Relaxed structures from a DFT study of C on O's site next to N on O's site in HfZrO4 (Pc)

They can include metastable forms and reference structures, such as a clean host or a free molecule. Learned potentials proposed many of the starting structures, and made any amorphous part.

A periodic cell (CHf24NO94Zr24, charge +3), relaxed in HSE06:
144
Lattice="-5.2703 -10.0914 5.0721 -5.2277 5.0457 -10.1443 5.2845 -5.0457 -10.1443" pbc="T T T"
Zr -0.125 -1.187 -17.755
O -1.355 -4.856 -16.455
O -1.386 0.17 -16.466
O -0.68 -2.172 -15.948
Hf -2.423 -6.229 -15.211
Hf 0.216 -3.846 -15.243
Hf -2.437 -1.186 -15.199
O -1.165 -4.836 -13.955
O -3.787 -5.24 -13.905
O -3.801 -0.182 -13.943
O -1.166 0.157 -13.939
O -4.523 -7.92 -13.435
O -1.85 -7.235 -13.432
O -4.503 -2.887 -13.374
O 0.741 -2.875 -13.427
O -1.901 -2.195 -13.399
Zr -2.832 -8.956 -12.944
Zr -0.066 -6.162 -12.813
Zr -5.385 -6.215 -12.671
Zr 2.504 -3.864 -12.676
Zr -0.135 -1.227 -12.652
Zr -2.767 1.17 -12.663
Zr -2.751 -3.876 -12.641
O -3.988 -10.161 -11.458
O 1.233 -5.25 -11.424
O -1.334 -5.08 -11.38
O 3.864 -4.864 -11.409
O -4.011 -0.211 -11.4
O -1.382 0.157 -11.404
N -1.348 -9.457 -11.322
O -4.009 -5.265 -11.332
C -1.618 -8.267 -10.877
O -2.903 -7.858 -10.941
O -5.854 -7.272 -10.882
O 1.932 -2.861 -10.877
O -0.719 -2.252 -10.894
O -5.942 -2.194 -10.88
O -3.342 2.17 -10.88
O -3.291 -2.914 -10.829
Hf -2.449 -11.291 -10.098
Hf -5.14 -8.991 -10.105
Hf 2.829 -6.212 -10.137
Hf 0.233 -3.875 -10.133
Hf -5.075 -3.848 -10.113
Hf -2.441 -1.18 -10.134
Hf -5.07 1.163 -10.14
Hf 0.386 -9.03 -10.014
Hf -2.492 -6.029 -9.951
O -3.809 -10.248 -8.892
O 1.438 -5.229 -8.874
O -6.423 -4.889 -8.861
O 4.061 -4.857 -8.878
O -1.182 -4.83 -8.856
O -3.802 -0.168 -8.885
O -6.427 0.175 -8.863
O -1.175 0.186 -8.886
O -1.147 -9.953 -8.83
O -3.821 -5.134 -8.791
O -4.455 -7.842 -8.474
O -1.926 -12.279 -8.354
O -7.137 -7.257 -8.35
O 0.735 -2.852 -8.356
O 0.75 -7.901 -8.301
O -1.886 -7.197 -8.317
O 3.354 -7.227 -8.349
O -4.53 -2.828 -8.331
O -7.149 -2.2 -8.337
O -1.904 -2.142 -8.317
O -4.539 2.177 -8.33
Zr -0.136 -11.293 -7.556
Zr -2.752 -8.908 -7.582
Zr -5.389 -6.239 -7.582
Zr -0.127 -6.222 -7.553
Zr -8.021 -3.877 -7.604
Zr 2.488 -3.854 -7.599
Zr -5.388 -1.17 -7.591
Zr -0.121 -1.162 -7.605
Zr -2.764 1.188 -7.627
Zr 2.53 -8.894 -7.545
Zr -2.765 -3.773 -7.515
O -9.294 -5.24 -6.377
O -4.024 -10.283 -6.345
O 1.236 -10.282 -6.299
O -1.4 -9.905 -6.303
O -4.038 -5.215 -6.297
O 1.232 -5.22 -6.317
O -6.661 -4.876 -6.321
O -1.397 -4.859 -6.316
O -4 -0.16 -6.339
O -1.368 0.243 -6.333
O -0.731 -12.292 -5.802
O -3.357 -7.887 -5.836
O 1.922 -7.907 -5.773
O -5.976 -7.27 -5.826
O -0.704 -7.235 -5.77
O -8.594 -2.889 -5.756
O -3.354 -2.828 -5.762
O 1.934 -2.85 -5.796
O -5.966 -2.177 -5.786
O -0.717 -2.183 -5.814
O -3.34 2.227 -5.804
Hf 0.14 -13.992 -5.126
Hf -2.448 -11.266 -5.053
Hf -5.071 -8.942 -5.083
Hf -7.695 -6.271 -5.108
Hf -2.45 -6.218 -5.063
Hf -5.088 -3.861 -5.057
Hf 0.184 -3.859 -5.062
Hf -2.411 -1.142 -5.085
Hf 0.185 -8.918 -5.041
O -9.141 -5.296 -3.898
O -3.82 -10.251 -3.811
O -1.195 -9.908 -3.789
O -3.826 -5.209 -3.787
O -6.474 -4.887 -3.793
O -1.204 -4.854 -3.801
O -3.835 -0.178 -3.827
O -1.198 0.189 -3.81
O -1.913 -12.26 -3.254
O -4.538 -7.892 -3.288
O -7.164 -7.206 -3.265
O -1.922 -7.223 -3.265
O -4.563 -2.866 -3.252
O 0.712 -2.865 -3.272
O -1.935 -2.169 -3.281
Zr -5.354 -6.258 -2.551
Zr -2.763 -8.917 -2.52
Zr -0.156 -6.222 -2.545
Zr -2.775 -3.858 -2.536
Zr -0.163 -1.195 -2.547
O -4.033 -10.264 -1.266
O -1.401 -4.847 -1.252
O -1.4 -9.925 -1.247
O -3.967 -5.274 -1.237
O -3.356 -7.904 -0.726
O -5.977 -7.099 -0.724
O -3.486 -2.785 -0.748
O -0.767 -2.208 -0.739
Hf -2.444 -11.275 0.014
Hf -5.074 -8.891 -0.001
Hf -2.412 -6.248 0.005
O -3.831 -10.26 1.233
O -3.782 -5.244 1.317
O -4.57 -7.914 1.815

A periodic cell (CHf24NO94Zr24, charge +1), relaxed in HSE06:
144
Lattice="-5.2703 -10.0914 5.0721 -5.2277 5.0457 -10.1443 5.2845 -5.0457 -10.1443" pbc="T T T"
Zr -0.116 -1.202 -17.752
O -1.362 -4.852 -16.466
O -1.373 0.162 -16.485
O -0.679 -2.191 -15.932
Hf -2.412 -6.196 -15.192
Hf 0.214 -3.869 -15.205
Hf -2.42 -1.185 -15.205
O -1.166 0.162 -13.958
O -3.787 -5.227 -13.921
O -1.168 -4.859 -13.937
O -3.791 -0.172 -13.944
O -4.543 -7.922 -13.383
O -1.877 -7.219 -13.401
O -4.514 -2.867 -13.389
O 0.714 -2.892 -13.385
O -1.905 -2.178 -13.388
Zr -2.759 -8.903 -12.712
Zr -0.124 -6.2 -12.659
Zr -2.758 -3.864 -12.65
Zr 2.504 -3.838 -12.67
Zr -0.122 -1.19 -12.678
Zr -2.73 1.185 -12.689
Zr -5.377 -6.258 -12.61
O -1.361 -9.895 -11.48
O -3.992 -10.296 -11.435
O -4.016 -5.233 -11.367
O 1.246 -5.224 -11.396
O -1.384 -4.86 -11.39
O 3.86 -4.859 -11.401
O -3.99 -0.181 -11.405
O -1.363 0.199 -11.403
O -6.648 -4.877 -11.174
O -3.321 -7.911 -10.9
O -5.973 -7.282 -10.872
O -0.678 -7.227 -10.865
O 1.93 -2.849 -10.855
O -0.705 -2.188 -10.862
O -3.325 2.209 -10.893
O -3.354 -2.866 -10.826
O -5.952 -2.206 -10.826
Hf -2.422 -11.272 -10.186
Hf -5.053 -8.968 -10.182
Hf 0.21 -8.916 -10.161
Hf -2.416 -6.244 -10.137
Hf 2.824 -6.222 -10.144
Hf -5.028 -3.88 -10.064
Hf 0.197 -3.87 -10.135
Hf -2.423 -1.167 -10.144
Hf -5.051 1.177 -10.144
O -3.815 -10.339 -8.904
O -1.203 -9.894 -8.906
O 1.451 -5.233 -8.877
O -1.153 -4.874 -8.859
O 4.067 -4.876 -8.873
O -3.809 -0.182 -8.876
O -6.437 0.225 -8.879
O -1.18 0.179 -8.872
O -3.731 -5.236 -8.845
O -4.492 -8.033 -8.416
O -7.077 -7.232 -8.353
O -1.944 -12.239 -8.347
O 0.718 -7.914 -8.341
O -1.907 -7.241 -8.333
O 3.341 -7.22 -8.331
O -4.57 -2.892 -8.289
O 0.725 -2.867 -8.341
O -1.914 -2.176 -8.345
O -7.229 -2.038 -8.283
O -4.534 2.172 -8.344
C -6.38 -4.739 -8.113
Zr -0.183 -11.216 -7.595
Zr -2.762 -8.96 -7.64
Zr 2.48 -8.907 -7.599
Zr -0.137 -6.247 -7.595
Zr -2.726 -3.861 -7.592
Zr 2.49 -3.89 -7.617
Zr -8.227 -3.678 -7.603
Zr -0.136 -1.197 -7.596
Zr -5.409 -1.149 -7.599
Zr -2.768 1.202 -7.609
Zr -5.123 -6.429 -7.416
N -6.631 -4.923 -6.847
O -4.006 -10.273 -6.328
O 1.224 -10.274 -6.319
O -1.405 -9.886 -6.29
O -9.319 -5.199 -6.326
O -3.964 -5.17 -6.26
O 1.232 -5.238 -6.327
O -1.382 -4.865 -6.31
O -4.025 -0.174 -6.33
O -1.394 0.193 -6.338
O -3.431 -7.795 -5.932
O -0.725 -12.276 -5.806
O 1.907 -7.91 -5.78
O -0.72 -7.249 -5.769
O 1.907 -2.871 -5.82
O -3.295 -2.81 -5.795
O -5.975 -2.2 -5.795
O -0.695 -2.188 -5.801
O -3.339 2.184 -5.796
O -5.975 -7.256 -5.687
O -8.62 -2.835 -5.709
Hf -7.714 -6.203 -5.128
Hf 0.178 -3.886 -5.064
Hf -2.423 -1.14 -5.06
Hf 0.149 -13.959 -5.046
Hf -2.439 -11.282 -5.039
Hf -5.052 -8.957 -5.035
Hf 0.188 -8.924 -5.03
Hf -2.418 -6.227 -5.041
Hf -4.973 -3.769 -5.024
O -6.45 -4.849 -3.989
O -3.803 -10.256 -3.792
O -9.081 -5.231 -3.827
O -3.798 -5.21 -3.774
O -1.174 -4.875 -3.781
O -3.813 -0.176 -3.798
O -1.184 0.192 -3.805
O -1.183 -9.914 -3.705
O -1.921 -12.283 -3.256
O -4.514 -7.917 -3.252
O -7.204 -7.185 -3.286
O -4.519 -2.848 -3.253
O 0.763 -2.823 -3.309
O -1.897 -2.182 -3.271
O -1.918 -7.242 -3.247
Zr -5.412 -6.217 -2.59
Zr -2.761 -8.92 -2.453
Zr -0.142 -6.244 -2.5
Zr -2.747 -3.863 -2.505
Zr -0.151 -1.175 -2.532
O -4.046 -10.283 -1.266
O -4.035 -5.238 -1.265
O -1.392 -4.869 -1.249
O -5.99 -7.236 -0.788
O -3.352 -7.901 -0.685
O -3.342 -2.863 -0.72
O -0.725 -2.195 -0.736
Hf -5.107 -8.914 -0.038
Hf -2.466 -6.2 0.013
Hf -2.504 -11.377 0.055
O -3.822 -10.229 1.258
O -3.86 -5.199 1.264
O -4.686 -7.837 1.747

A periodic cell (CHf24NO94Zr24, net moment 1 μB), relaxed in HSE06:
144
Lattice="-5.2703 -10.0914 5.0721 -5.2277 5.0457 -10.1443 5.2845 -5.0457 -10.1443" pbc="T T T"
Zr -0.117 -1.195 -17.762
O -1.367 -4.835 -16.468
O -1.365 0.169 -16.482
O -0.678 -2.187 -15.933
Hf -2.411 -6.201 -15.198
Hf 0.206 -3.875 -15.212
Hf -2.415 -1.187 -15.205
O -1.163 0.146 -13.958
O -3.792 -5.228 -13.921
O -1.17 -4.864 -13.939
O -3.801 -0.191 -13.943
O -4.548 -7.925 -13.382
O -1.898 -7.212 -13.394
O -4.522 -2.87 -13.387
O 0.713 -2.894 -13.39
O -1.908 -2.186 -13.387
Zr -2.762 -8.911 -12.727
Zr -0.123 -6.227 -12.679
Zr 2.497 -3.845 -12.679
Zr -0.122 -1.195 -12.677
Zr -2.747 1.154 -12.676
Zr -5.379 -6.249 -12.606
Zr -2.767 -3.865 -12.633
O -1.363 -9.897 -11.489
O -3.99 -10.297 -11.443
O -4.019 -5.239 -11.358
O 1.243 -5.228 -11.4
O -1.382 -4.866 -11.391
O 3.858 -4.858 -11.405
O -4.005 -0.193 -11.394
O -1.366 0.19 -11.396
O -3.314 -7.92 -10.897
O -5.956 -7.271 -10.853
O -0.679 -7.232 -10.867
O 1.935 -2.851 -10.855
O -0.697 -2.193 -10.861
O -3.318 2.2 -10.874
O -3.341 -2.87 -10.816
O -5.952 -2.201 -10.814
Hf -2.422 -11.271 -10.19
Hf -5.049 -8.968 -10.179
Hf 0.211 -8.92 -10.172
Hf -2.416 -6.246 -10.143
Hf 2.819 -6.22 -10.145
Hf 0.204 -3.874 -10.136
Hf -2.426 -1.178 -10.131
Hf -5.054 1.183 -10.145
Hf -5.059 -3.895 -10.016
O -3.812 -10.339 -8.907
O -1.198 -9.896 -8.911
O 1.458 -5.223 -8.87
O -1.145 -4.877 -8.864
O 4.066 -4.868 -8.874
O -3.798 -0.162 -8.878
O -6.439 0.224 -8.883
O -1.17 0.184 -8.869
O -3.724 -5.226 -8.848
O -4.489 -8.033 -8.412
O 0.72 -7.911 -8.351
O -1.945 -12.238 -8.346
O -7.102 -7.298 -8.311
O -1.905 -7.236 -8.327
O 3.336 -7.217 -8.332
C -6.414 -4.785 -8.279
O 0.731 -2.865 -8.329
O -4.503 -2.837 -8.284
O -1.885 -2.171 -8.341
O -7.225 -2.049 -8.276
O -4.544 2.171 -8.332
Zr -0.176 -11.226 -7.602
Zr -2.759 -8.955 -7.636
Zr 2.481 -8.907 -7.604
Zr -0.124 -6.239 -7.595
Zr -2.709 -3.858 -7.598
Zr 2.492 -3.865 -7.59
Zr -8.21 -3.729 -7.629
Zr -5.408 -1.152 -7.601
Zr -0.124 -1.184 -7.59
Zr -2.762 1.216 -7.618
Zr -5.154 -6.395 -7.468
N -6.556 -4.86 -6.862
O -4.008 -10.28 -6.333
O 1.227 -10.277 -6.323
O -1.398 -9.892 -6.299
O -9.316 -5.202 -6.344
O -3.915 -5.21 -6.294
O 1.246 -5.229 -6.323
O -1.354 -4.858 -6.316
O -4.024 -0.174 -6.333
O -1.402 0.19 -6.342
O -3.39 -7.84 -5.89
O -0.717 -12.275 -5.805
O 1.907 -7.908 -5.786
O -0.706 -7.247 -5.773
O -3.296 -2.837 -5.793
O 1.927 -2.847 -5.769
O -5.955 -2.154 -5.774
O -0.696 -2.178 -5.786
O -3.34 2.185 -5.793
O -5.944 -7.23 -5.696
O -8.604 -2.851 -5.718
Hf -7.7 -6.181 -5.195
Hf 0.156 -13.961 -5.052
Hf -2.41 -6.226 -5.055
Hf 0.193 -3.869 -5.057
Hf -5.017 -3.824 -5.127
Hf -2.444 -1.149 -5.071
Hf -2.435 -11.279 -5.044
Hf -5.049 -8.946 -5.04
Hf 0.191 -8.926 -5.031
O -6.47 -4.841 -4
O -3.802 -10.26 -3.798
O -9.082 -5.236 -3.848
O -3.828 -5.23 -3.809
O -1.191 -4.873 -3.79
O -3.829 -0.184 -3.802
O -1.223 0.202 -3.81
O -1.186 -9.912 -3.719
O -1.919 -12.275 -3.255
O -7.201 -7.182 -3.304
O -4.553 -2.875 -3.285
O 0.721 -2.859 -3.261
O -1.924 -2.177 -3.267
O -4.523 -7.925 -3.242
O -1.926 -7.236 -3.24
Zr -5.426 -6.216 -2.613
Zr -2.766 -8.923 -2.456
Zr -0.157 -6.245 -2.497
Zr -2.783 -3.874 -2.538
Zr -0.179 -1.179 -2.543
O -4.047 -10.263 -1.267
O -4.04 -5.242 -1.281
O -1.406 -4.861 -1.258
O -1.416 -9.917 -1.067
O -5.997 -7.236 -0.796
O -3.353 -7.906 -0.672
O -3.348 -2.86 -0.738
O -0.723 -2.181 -0.717
Hf -5.123 -8.916 -0.041
Hf -2.461 -6.206 0.011
Hf -2.446 -11.317 0.137
O -3.906 -10.266 1.256
O -3.859 -5.201 1.257
O -4.684 -7.845 1.743

A periodic cell (CHf24NO94Zr24, charge +3), relaxed in DD-r2SCAN (20.5% exact exchange):
144
Lattice="-5.2573 -10.0683 5.0593 -5.2122 5.0342 -10.1186 5.2723 -5.0342 -10.1186" pbc="T T T"
Zr -0.12 -1.185 -17.711
O -1.338 -4.843 -16.412
O -1.368 0.173 -16.427
O -0.67 -2.165 -15.896
Hf -2.413 -6.213 -15.171
Hf 0.219 -3.842 -15.203
Hf -2.424 -1.18 -15.162
O -3.779 -5.235 -13.874
O -1.164 -4.821 -13.92
O -3.792 -0.189 -13.912
O -1.163 0.166 -13.91
O -4.521 -7.914 -13.391
O -1.852 -7.209 -13.386
O 0.735 -2.879 -13.384
O -1.899 -2.178 -13.357
O -4.494 -2.892 -13.33
Zr -2.823 -8.937 -12.913
Zr -0.062 -6.153 -12.779
Zr -5.367 -6.2 -12.64
Zr -2.737 -3.869 -12.609
Zr 2.502 -3.856 -12.646
Zr -0.129 -1.221 -12.623
Zr -2.753 1.166 -12.633
O -3.963 -10.15 -11.428
O 1.24 -5.24 -11.395
O 3.865 -4.852 -11.382
O -3.989 -0.214 -11.372
O -1.366 0.16 -11.376
N -1.339 -9.426 -11.294
O -3.988 -5.255 -11.307
O -1.321 -5.066 -11.348
O -2.912 -7.849 -10.901
O -0.712 -2.244 -10.857
C -1.619 -8.244 -10.846
O -5.833 -7.249 -10.84
O -3.275 -2.911 -10.789
O 1.934 -2.86 -10.836
O -5.919 -2.184 -10.838
O -3.325 2.159 -10.838
Hf -2.443 -11.264 -10.076
Hf -5.116 -8.969 -10.085
Hf 2.823 -6.195 -10.114
Hf 0.232 -3.869 -10.108
Hf -5.059 -3.842 -10.089
Hf -2.431 -1.176 -10.11
Hf -5.054 1.157 -10.115
Hf 0.388 -9.011 -9.986
Hf -2.484 -6.019 -9.932
O -3.802 -10.233 -8.871
O 1.428 -5.227 -8.855
O 4.044 -4.84 -8.861
O -3.798 -0.178 -8.866
O -1.177 0.192 -8.867
O -1.148 -9.924 -8.811
O -3.815 -5.133 -8.776
O -6.41 -4.869 -8.841
O -1.186 -4.812 -8.835
O -6.415 0.181 -8.843
O -4.446 -7.836 -8.44
O -1.926 -12.24 -8.322
O 0.743 -7.896 -8.27
O -7.124 -7.228 -8.318
O -1.884 -7.173 -8.29
O 3.339 -7.201 -8.32
O 0.727 -2.858 -8.325
O -4.524 -2.836 -8.298
O -7.135 -2.183 -8.304
O -1.904 -2.126 -8.287
O -4.533 2.159 -8.299
Zr -2.739 -8.891 -7.562
Zr -5.372 -6.224 -7.564
Zr -7.995 -3.87 -7.585
Zr 2.485 -3.847 -7.581
Zr -5.369 -1.167 -7.573
Zr -0.117 -1.159 -7.586
Zr -2.753 1.181 -7.609
Zr -0.133 -11.267 -7.538
Zr 2.528 -8.877 -7.525
Zr -0.122 -6.206 -7.534
Zr -2.753 -3.769 -7.501
O -9.257 -5.234 -6.359
O -4.003 -10.264 -6.328
O 1.244 -10.264 -6.284
O -1.385 -9.881 -6.286
O -4.015 -5.209 -6.283
O 1.241 -5.212 -6.302
O -6.632 -4.862 -6.306
O -1.382 -4.846 -6.3
O -3.979 -0.165 -6.323
O -1.354 0.245 -6.319
O -0.722 -12.261 -5.774
O -3.342 -7.874 -5.807
O -5.954 -7.25 -5.798
O 1.936 -2.848 -5.769
O -5.943 -2.169 -5.757
O -0.707 -2.175 -5.786
O -3.324 2.213 -5.776
O 1.924 -7.893 -5.746
O -0.696 -7.216 -5.744
O -8.563 -2.89 -5.723
O -3.337 -2.828 -5.737
Hf 0.141 -13.963 -5.114
Hf -5.056 -8.923 -5.07
Hf -7.674 -6.254 -5.096
Hf -2.441 -6.202 -5.05
Hf -2.404 -1.139 -5.074
Hf -2.44 -11.24 -5.041
Hf 0.188 -8.901 -5.029
Hf -5.07 -3.856 -5.048
Hf 0.187 -3.853 -5.05
O -9.124 -5.291 -3.889
O -3.815 -10.235 -3.804
O -1.196 -9.879 -3.783
O -3.82 -5.206 -3.781
O -6.46 -4.871 -3.789
O -1.204 -4.836 -3.794
O -3.828 -0.185 -3.822
O -1.2 0.196 -3.805
O -4.533 -7.885 -3.268
O 0.705 -2.871 -3.253
O -1.936 -2.153 -3.263
O -1.916 -12.22 -3.234
O -7.153 -7.178 -3.244
O -1.923 -7.197 -3.247
O -4.556 -2.872 -3.238
Zr -2.754 -8.897 -2.515
Zr -5.339 -6.242 -2.545
Zr -0.152 -6.208 -2.539
Zr -2.765 -3.851 -2.531
Zr -0.159 -1.19 -2.543
O -4.012 -10.244 -1.262
O -1.387 -9.897 -1.244
O -3.951 -5.262 -1.234
O -1.39 -4.834 -1.248
O -3.342 -7.888 -0.711
O -5.956 -7.079 -0.709
O -3.478 -2.778 -0.738
O -0.761 -2.201 -0.725
Hf -2.437 -11.247 0.012
Hf -5.06 -8.873 -0.001
Hf -2.404 -6.232 0.006
O -3.828 -10.245 1.228
O -3.779 -5.24 1.311
O -4.564 -7.908 1.823

A periodic cell (CHf24NO94Zr24, charge +1), relaxed in DD-r2SCAN (20.5% exact exchange):
144
Lattice="-5.2573 -10.0683 5.0593 -5.2122 5.0342 -10.1186 5.2723 -5.0342 -10.1186" pbc="T T T"
Zr -0.112 -1.195 -17.71
O -1.347 -4.833 -16.426
O -1.358 0.168 -16.445
O -0.671 -2.179 -15.879
Hf -2.403 -6.176 -15.156
Hf 0.216 -3.86 -15.169
Hf -2.411 -1.178 -15.169
O -3.784 -5.222 -13.89
O -1.17 -4.839 -13.906
O -3.787 -0.177 -13.913
O -1.169 0.173 -13.928
O -1.88 -7.187 -13.357
O -4.539 -7.915 -13.337
O -4.508 -2.87 -13.346
O 0.706 -2.894 -13.342
O -1.905 -2.159 -13.345
Zr -2.747 -8.883 -12.684
Zr -2.72 1.183 -12.659
Zr -5.36 -6.24 -12.58
Zr -0.119 -6.186 -12.632
Zr -2.746 -3.855 -12.622
Zr 2.501 -3.83 -12.64
Zr -0.118 -1.183 -12.649
O -1.347 -9.867 -11.451
O -3.97 -10.274 -11.407
O 1.252 -5.214 -11.369
O -1.37 -4.844 -11.363
O 3.859 -4.843 -11.374
O -3.97 -0.181 -11.378
O -1.348 0.207 -11.375
O -3.995 -5.221 -11.34
O -6.62 -4.86 -11.146
O -3.307 -7.895 -10.862
O -3.311 2.202 -10.855
O -5.951 -7.259 -10.832
O -0.67 -7.205 -10.827
O -3.338 -2.86 -10.789
O 1.931 -2.845 -10.815
O -5.93 -2.195 -10.786
O -0.697 -2.176 -10.823
Hf -2.414 -11.243 -10.162
Hf -5.037 -8.948 -10.159
Hf 0.21 -8.897 -10.139
Hf -2.407 -6.226 -10.114
Hf 2.816 -6.204 -10.121
Hf 0.199 -3.862 -10.112
Hf -2.414 -1.159 -10.12
Hf -5.037 1.175 -10.121
Hf -5.009 -3.869 -10.042
O -3.812 -10.321 -8.887
O -1.204 -9.863 -8.889
O 1.44 -5.227 -8.859
O 4.049 -4.856 -8.855
O -3.804 -0.186 -8.859
O -6.427 0.232 -8.862
O -1.183 0.189 -8.854
O -3.726 -5.228 -8.828
O -1.155 -4.854 -8.842
O -4.487 -8.025 -8.386
O -1.946 -12.197 -8.316
O 0.709 -7.907 -8.312
O -7.063 -7.199 -8.319
O -1.909 -7.212 -8.303
O 3.325 -7.192 -8.302
O -4.561 -2.891 -8.261
O 0.717 -2.87 -8.31
O -1.914 -2.157 -8.315
O -7.216 -2.022 -8.251
O -4.528 2.158 -8.314
C -6.359 -4.721 -8.088
Zr -0.18 -11.186 -7.579
Zr -2.751 -8.939 -7.622
Zr 2.476 -8.886 -7.582
Zr -0.133 -6.229 -7.579
Zr -2.714 -3.851 -7.575
Zr 2.484 -3.88 -7.6
Zr -8.204 -3.667 -7.579
Zr -0.132 -1.189 -7.579
Zr -5.391 -1.142 -7.582
Zr -2.758 1.199 -7.591
Zr -5.107 -6.412 -7.402
N -6.595 -4.889 -6.817
O -3.986 -10.252 -6.312
O 1.23 -10.253 -6.304
O -1.393 -9.857 -6.275
O -9.286 -5.187 -6.309
O 1.238 -5.227 -6.313
O -1.367 -4.849 -6.297
O -4.005 -0.175 -6.316
O -1.382 0.196 -6.323
O -3.939 -5.161 -6.25
O -3.418 -7.78 -5.906
O -0.719 -12.241 -5.779
O 1.907 -7.894 -5.754
O 1.908 -2.867 -5.792
O -3.284 -2.807 -5.771
O -5.955 -2.185 -5.769
O -0.69 -2.178 -5.776
O -3.325 2.177 -5.769
O -5.954 -7.228 -5.66
O -0.713 -7.227 -5.744
O -8.595 -2.83 -5.68
Hf -7.697 -6.185 -5.115
Hf 0.178 -3.877 -5.054
Hf 0.146 -13.926 -5.033
Hf -2.432 -11.251 -5.027
Hf -5.038 -8.934 -5.024
Hf 0.188 -8.904 -5.018
Hf -2.41 -6.209 -5.031
Hf -4.966 -3.769 -5.024
Hf -2.418 -1.135 -5.05
O -6.445 -4.825 -3.978
O -3.801 -10.237 -3.785
O -9.067 -5.226 -3.82
O -3.799 -5.206 -3.774
O -1.179 -4.853 -3.778
O -3.81 -0.181 -3.793
O -1.188 0.2 -3.799
O -1.187 -9.882 -3.7
O -7.193 -7.155 -3.268
O 0.753 -2.825 -3.292
O -1.901 -2.164 -3.254
O -1.924 -12.241 -3.237
O -4.51 -7.909 -3.232
O -1.92 -7.213 -3.23
O -4.519 -2.855 -3.243
Zr -5.396 -6.2 -2.585
Zr -0.14 -6.225 -2.497
Zr -2.743 -3.854 -2.505
Zr -0.15 -1.169 -2.527
Zr -2.752 -8.898 -2.447
O -4.026 -10.263 -1.259
O -4.016 -5.229 -1.265
O -1.381 -4.852 -1.249
O -5.971 -7.215 -0.775
O -3.339 -7.884 -0.669
O -3.331 -2.859 -0.711
O -0.719 -2.184 -0.722
Hf -5.094 -8.893 -0.037
Hf -2.459 -6.181 0.011
Hf -2.496 -11.346 0.054
O -3.817 -10.21 1.255
O -3.858 -5.194 1.255
O -4.685 -7.827 1.752
